Relaxed structures: P63mc MgTe(10-10) on I222 Ag2BaSnSe4(001)

3 cells of MgTe(10-10) on 2 of Ag2BaSnSe4(001), with [0001] along [010]; the film is strained by +4.5% and +0.6% in the plane and −2.6% along its normal. The learned potential PET-MAD placed the film on the substrate, for up to three pairs of terminations. DFT then relaxed up to 6 Å on each side of the interface, with the rest of the substrate held and the rest of the film rigid, and the same atoms of each slab alone.

The interface (24 Ag, 12 Ba, 30 Mg, 48 Se, 12 Sn and 30 Te atoms), relaxed in r2SCAN+rVV10:
156
Lattice="0 7.4785 0 -14.2779 0 0 0 0 56" pbc="T T F"
Se -9.142 1.505 6.675
Se -2.003 1.505 6.675
Se -12.293 5.999 6.672
Se -5.154 5.999 6.672
Ag -7.148 0.016 6.824
Ag -0.009 0.016 6.824
Sn -10.715 0.009 7.998
Sn -3.577 0.009 7.998
Ba -7.142 3.743 8.285
Ba -0.003 3.743 8.285
Se -9.286 6.001 9.542
Se -2.147 6.001 9.542
Se -12.136 1.494 9.553
Se -4.997 1.494 9.553
Ag -7.138 0.003 9.748
Ag 0.001 0.003 9.748
Ag -10.707 3.747 10.788
Ag -3.568 3.747 10.788
Se -8.602 2.244 10.882
Se -1.463 2.244 10.882
Se -12.82 5.241 10.881
Se -5.681 5.241 10.881
Ba -10.708 0 12.315
Ba -3.57 0 12.315
Sn -7.139 3.739 12.315
Sn 0 3.739 12.315
Se -12.813 2.261 13.767
Se -5.674 2.261 13.767
Ag -10.708 3.739 13.806
Ag -3.57 3.739 13.806
Se -8.604 5.218 13.767
Se -1.465 5.218 13.767
Ag -7.139 0 14.998
Ag 0 0 14.998
Se -9.244 1.479 15.037
Se -2.105 1.479 15.037
Se -12.173 6 15.037
Se -5.034 6 15.037
Sn -10.708 0 16.489
Sn -3.57 0 16.489
Ba -7.139 3.739 16.489
Ba 0 3.739 16.489
Se -12.173 1.479 17.942
Se -5.034 1.479 17.942
Se -9.244 6 17.942
Se -2.105 6 17.942
Ag -7.139 0 17.981
Ag 0 0 17.981
Se -8.604 2.261 19.211
Se -1.465 2.261 19.211
Ag -10.708 3.739 19.172
Ag -3.57 3.739 19.172
Se -12.813 5.218 19.211
Se -5.674 5.218 19.211
Ba -10.708 0 20.664
Ba -3.57 0 20.664
Sn -7.139 3.739 20.664
Sn 0 3.739 20.664
Se -12.813 2.261 22.117
Se -5.674 2.261 22.117
Se -8.604 5.218 22.117
Se -1.465 5.218 22.117
Ag -10.708 3.739 22.156
Ag -3.57 3.739 22.156
Ag -7.139 0 23.347
Ag 0 0 23.347
Se -9.244 1.479 23.386
Se -2.105 1.479 23.386
Se -12.173 6 23.386
Se -5.034 6 23.386
Sn -10.708 0 24.839
Sn -3.57 0 24.839
Ba -7.139 3.739 24.839
Ba 0 3.739 24.839
Se -9.227 6 26.247
Se -12.202 1.464 26.257
Se -4.99 1.492 26.319
Se -2.14 5.962 26.304
Ag -0.016 7.428 26.329
Ag -7.147 0.069 26.355
Ag -10.788 3.781 27.196
Ag -3.556 3.689 27.412
Se -8.64 2.337 27.501
Se -5.613 5.311 27.521
Se -1.456 2.134 27.581
Se -12.904 5.216 27.66
Sn -7.224 3.938 28.928
Ba -10.668 7.468 28.915
Sn -14.238 3.544 29.077
Ba -3.518 7.385 29.238
Ag -10.689 3.761 30.102
Se -5.817 2.264 30.227
Se -12.585 2.142 30.413
Ag -3.694 3.567 30.375
Se -8.75 5.314 30.362
Se -1.521 4.761 30.672
Te -1.53 0.293 32.48
Te -10.911 7.318 32.534
Te -6.071 7.14 32.581
Mg -6.212 2.425 32.838
Mg -1.431 3.034 32.795
Mg -11.142 2.59 32.866
Mg -13.422 6.753 33.728
Te -8.631 3.544 33.791
Mg -8.499 6.391 33.779
Te -3.902 3.791 33.86
Mg -3.732 6.657 33.918
Te -13.34 3.914 33.958
Te -8.572 7.391 36.442
Te -13.343 0.009 36.454
Mg -8.58 2.733 36.47
Mg -13.341 2.808 36.519
Mg -3.812 2.811 36.482
Te -3.805 0.011 36.565
Te -10.956 3.732 37.657
Te -6.197 3.732 37.657
Te -1.437 3.732 37.657
Mg -10.956 6.543 37.707
Mg -6.197 6.543 37.707
Mg -1.437 6.543 37.707
Mg -10.956 2.803 40.286
Mg -6.197 2.803 40.286
Mg -1.437 2.803 40.286
Te -10.956 7.47 40.338
Te -6.197 7.47 40.338
Te -1.437 7.47 40.338
Te -13.336 3.732 41.499
Te -8.576 3.732 41.499
Te -3.817 3.732 41.499
Mg -13.336 6.543 41.549
Mg -8.576 6.543 41.549
Mg -3.817 6.543 41.549
Mg -13.336 2.803 44.128
Mg -8.576 2.803 44.128
Mg -3.817 2.803 44.128
Te -13.336 7.47 44.18
Te -8.576 7.47 44.18
Te -3.817 7.47 44.18
Te -10.956 3.714 45.334
Te -6.196 3.714 45.334
Te -1.437 3.714 45.334
Mg -10.958 6.517 45.333
Mg -6.198 6.517 45.333
Mg -1.439 6.517 45.333
Mg -10.957 2.827 48.032
Mg -6.197 2.827 48.032
Mg -1.438 2.827 48.032
Te -10.955 7.411 48.008
Te -6.196 7.411 48.008
Te -1.436 7.411 48.008
Mg -13.335 6.077 48.58
Mg -8.576 6.077 48.58
Mg -3.817 6.077 48.58
Te -13.338 3.521 49.335
Te -8.578 3.521 49.335
Te -3.819 3.521 49.335

The strained slab of P63mc MgTe(10-10) alone (30 Mg and 30 Te atoms), relaxed in r2SCAN+rVV10:
60
Lattice="0 7.4785 0 -14.2779 0 0 0 0 30.24" pbc="T T F"
Te -10.956 7.25 6.7
Te -6.197 7.25 6.701
Te -1.438 7.25 6.702
Mg -10.956 2.322 7.477
Mg -6.197 2.321 7.478
Mg -1.437 2.321 7.478
Te -13.333 3.666 8.035
Te -8.577 3.665 8.035
Te -3.816 3.665 8.035
Mg -13.335 6.558 7.998
Mg -8.576 6.557 7.999
Mg -3.817 6.557 7.999
Mg -13.337 2.768 10.706
Mg -8.578 2.768 10.706
Mg -3.818 2.768 10.706
Te -13.335 7.441 10.703
Te -8.576 7.44 10.703
Te -3.816 7.44 10.703
Te -10.956 3.726 11.861
Te -6.196 3.726 11.861
Te -1.437 3.726 11.861
Mg -10.956 6.537 11.912
Mg -6.196 6.537 11.912
Mg -1.437 6.537 11.912
Mg -10.956 2.797 14.491
Mg -6.196 2.797 14.491
Mg -1.437 2.797 14.491
Te -10.956 7.464 14.543
Te -6.196 7.464 14.543
Te -1.437 7.464 14.543
Te -13.335 3.726 15.703
Te -8.576 3.726 15.703
Te -3.817 3.726 15.703
Mg -13.335 6.537 15.754
Mg -8.576 6.537 15.754
Mg -3.817 6.537 15.754
Mg -13.335 2.797 18.333
Mg -8.576 2.797 18.333
Mg -3.817 2.797 18.333
Te -13.335 7.464 18.385
Te -8.576 7.464 18.385
Te -3.817 7.464 18.385
Te -10.955 3.708 19.539
Te -6.196 3.708 19.539
Te -1.437 3.708 19.539
Mg -10.957 6.511 19.537
Mg -6.198 6.511 19.537
Mg -1.439 6.511 19.537
Mg -10.956 2.821 22.236
Mg -6.197 2.821 22.236
Mg -1.438 2.821 22.236
Te -10.954 7.405 22.213
Te -6.195 7.405 22.213
Te -1.436 7.405 22.213
Mg -13.335 6.071 22.784
Mg -8.576 6.071 22.784
Mg -3.816 6.071 22.784
Te -13.337 3.515 23.54
Te -8.578 3.515 23.54
Te -3.819 3.515 23.54
